Relaxed structures: AgGa2S3I

In AgGa2S3I, every Ga atom was replaced by Al or In. Each began in the structure of AgGa2S3I, and the atoms and the lattice relaxed within its symmetry.

AgGa2S3I (Cm), relaxed in PBEsol (our DFT code):
{"group": "Cm", "cell": {"a": 12.755, "b": 3.73, "c": 7.108, "beta": 99.36}, "sites": [["Ag", "2a", 0.0028, 0, 0.9984], ["Ga", "2a", 0.0106, 0.5, 0.4841], ["Ga", "2a", 0.2641, 0, 0.7052], ["I", "2a", 0.2236, 0, 0.0438], ["S", "2a", 0.1973, 0.5, 0.5284], ["S", "2a", 0.4442, 0, 0.7645], ["S", "2a", 0.4514, 0.5, 0.3151]]}

AgGa2S3I (Cm), relaxed in r2SCAN+SOC (our DFT code):
{"group": "Cm", "cell": {"a": 12.842, "b": 3.75, "c": 7.28, "beta": 98.86}, "sites": [["Ag", "2a", 0.4987, 0.5, 0.9987], ["Ga", "2a", 0.0114, 0.5, 0.486], ["Ga", "2a", 0.2641, 0, 0.7042], ["I", "2a", 0.2231, 0, 0.0361], ["S", "2a", 0.1971, 0.5, 0.5353], ["S", "2a", 0.4426, 0, 0.758], ["S", "2a", 0.457, 0.5, 0.3213]]}

AgGa2S3I (Cm), relaxed in LDA (CP2K):
{"group": "Cm", "cell": {"a": 12.643, "b": 3.703, "c": 7.014, "beta": 99.45}, "sites": [["Ag", "2a", 0.0021, 0, 0], ["Ga", "2a", 0.0112, 0.5, 0.4841], ["Ga", "2a", 0.2647, 0, 0.703], ["I", "2a", 0.2243, 0, 0.0464], ["S", "2a", 0.1981, 0.5, 0.5233], ["S", "2a", 0.4452, 0, 0.7667], ["S", "2a", 0.4484, 0.5, 0.316]]}

AgAl2S3I (Cm), relaxed in r2SCAN+SOC (our DFT code):
{"group": "Cm", "cell": {"a": 12.823, "b": 3.748, "c": 7.255, "beta": 98.69}, "sites": [["Ag", "2a", 0.498, 0.5, 0.9915], ["Al", "2a", 0.0115, 0.5, 0.4828], ["Al", "2a", 0.2634, 0, 0.7078], ["I", "2a", 0.2234, 0, 0.0394], ["S", "2a", 0.1952, 0.5, 0.5468], ["S", "2a", 0.4398, 0, 0.7497], ["S", "2a", 0.4627, 0.5, 0.3216]]}

AgIn2S3I (Cm), relaxed in PBEsol (our DFT code):
{"group": "Cm", "cell": {"a": 13.457, "b": 3.989, "c": 7.208, "beta": 100.07}, "sites": [["Ag", "2a", 0.0026, 0, 0.9931], ["I", "2a", 0.2152, 0, 0.0601], ["In", "2a", 0.0109, 0.5, 0.4753], ["In", "2a", 0.2673, 0, 0.7121], ["S", "2a", 0.2017, 0.5, 0.5172], ["S", "2a", 0.4439, 0.5, 0.2975], ["S", "2a", 0.4525, 0, 0.7845]]}

AgIn2S3I (Cm), relaxed in r2SCAN (our DFT code):
{"group": "Cm", "cell": {"a": 13.619, "b": 4.021, "c": 7.37, "beta": 99.58}, "sites": [["Ag", "2a", 0.0001, 0, 0.9921], ["I", "2a", 0.215, 0, 0.053], ["In", "2a", 0.0115, 0.5, 0.4773], ["In", "2a", 0.2669, 0, 0.7113], ["S", "2a", 0.2009, 0.5, 0.5252], ["S", "2a", 0.4498, 0.5, 0.3033], ["S", "2a", 0.4499, 0, 0.7775]]}

AgIn2S3I (Cm), relaxed in r2SCAN+SOC (our DFT code):
{"group": "Cm", "cell": {"a": 13.615, "b": 4.019, "c": 7.369, "beta": 99.59}, "sites": [["Ag", "2a", 0.4999, 0.5, 0.9919], ["I", "2a", 0.2151, 0, 0.0535], ["In", "2a", 0.0115, 0.5, 0.4772], ["In", "2a", 0.2668, 0, 0.7114], ["S", "2a", 0.2009, 0.5, 0.5251], ["S", "2a", 0.4498, 0.5, 0.3031], ["S", "2a", 0.4499, 0, 0.7774]]}

AgIn2S3I (Cm), relaxed in LDA (CP2K):
{"group": "Cm", "cell": {"a": 13.293, "b": 3.957, "c": 7.109, "beta": 100.16}, "sites": [["Ag", "2a", 0.0014, 0, 0.9969], ["I", "2a", 0.2164, 0, 0.0624], ["In", "2a", 0.0115, 0.5, 0.4749], ["In", "2a", 0.268, 0, 0.7091], ["S", "2a", 0.2031, 0.5, 0.5096], ["S", "2a", 0.4393, 0.5, 0.299], ["S", "2a", 0.4543, 0, 0.7877]]}

AgAl2S3I (Cm), held on the lattice of AgGa2S3I, relaxed in HSE06 (our DFT code):
{"group": "Cm", "cell": {"a": 12.911, "b": 3.757, "c": 7.335, "beta": 98.76}, "sites": [["Ag", "2a", 0.4987, 0.5, 0.9918], ["Al", "2a", 0.0113, 0.5, 0.485], ["Al", "2a", 0.2629, 0, 0.707], ["I", "2a", 0.2233, 0, 0.0341], ["S", "2a", 0.1941, 0.5, 0.55], ["S", "2a", 0.4384, 0, 0.7481], ["S", "2a", 0.4654, 0.5, 0.3236]]}

AgAl2S3I (Cm), held on the lattice of AgGa2S3I, relaxed in PBEsol (our DFT code):
{"group": "Cm", "cell": {"a": 12.755, "b": 3.73, "c": 7.108, "beta": 99.36}, "sites": [["Ag", "2a", 0.0021, 0, 0.9911], ["Al", "2a", 0.0105, 0.5, 0.4813], ["Al", "2a", 0.2634, 0, 0.7094], ["I", "2a", 0.2238, 0, 0.0464], ["S", "2a", 0.1955, 0.5, 0.54], ["S", "2a", 0.4416, 0, 0.7562], ["S", "2a", 0.4572, 0.5, 0.3152]]}

AgAl2S3I (Cm), held on the lattice of AgGa2S3I, relaxed in r2SCAN (our DFT code):
{"group": "Cm", "cell": {"a": 12.84, "b": 3.75, "c": 7.282, "beta": 98.85}, "sites": [["Ag", "2a", 0.498, 0.5, 0.9922], ["Al", "2a", 0.0113, 0.5, 0.4834], ["Al", "2a", 0.2634, 0, 0.7076], ["I", "2a", 0.2235, 0, 0.0376], ["S", "2a", 0.1949, 0.5, 0.5475], ["S", "2a", 0.4398, 0, 0.7494], ["S", "2a", 0.4631, 0.5, 0.3219]]}

AgAl2S3I (Cm), held on the lattice of AgGa2S3I, relaxed in r2SCAN+SOC (our DFT code):
{"group": "Cm", "cell": {"a": 12.843, "b": 3.75, "c": 7.28, "beta": 98.84}, "sites": [["Ag", "2a", 0.4978, 0.5, 0.992], ["Al", "2a", 0.0114, 0.5, 0.4832], ["Al", "2a", 0.2634, 0, 0.7077], ["I", "2a", 0.2234, 0, 0.0381], ["S", "2a", 0.195, 0.5, 0.5474], ["S", "2a", 0.4398, 0, 0.7494], ["S", "2a", 0.4631, 0.5, 0.3218]]}
